Relaxed crystal structures

LiEuO2 (Pnma), relaxed in r2SCAN:
{"group": "Pnma", "cell": {"a": 11.36, "b": 3.462, "c": 5.343}, "sites": [["Li", "4c", 0.0643, 0.25, 0.0971], ["Eu", "4c", 0.3599, 0.25, 0.0467], ["O", "4c", 0.0288, 0.25, 0.748], ["O", "4c", 0.1996, 0.25, 0.3046]]}

Li3PaO4 (I4/mmm), relaxed in r2SCAN:
{"group": "I4/mmm", "cell": {"a": 4.51, "c": 8.387}, "sites": [["Pa", "2a", 0, 0, 0], ["Li", "2b", 0, 0, 0.5], ["Li", "4d", 0, 0.5, 0.25], ["O", "4c", 0, 0.5, 0], ["O", "4e", 0, 0, 0.2436]]}

Li3PaO4 (P2/c), relaxed in r2SCAN:
{"group": "P2/c", "cell": {"a": 5.11, "b": 6.62, "c": 5.463, "beta": 104.72}, "sites": [["Pa", "2e", 0, 0.1616, 0.25], ["Li", "2e", 0, 0.6195, 0.25], ["Li", "2f", 0.5, 0.853, 0.25], ["Li", "2f", 0.5, 0.4668, 0.25], ["O", "4g", 0.2286, 0.096, -0.0302], ["O", "4g", 0.2464, 0.3766, 0.4887]]}
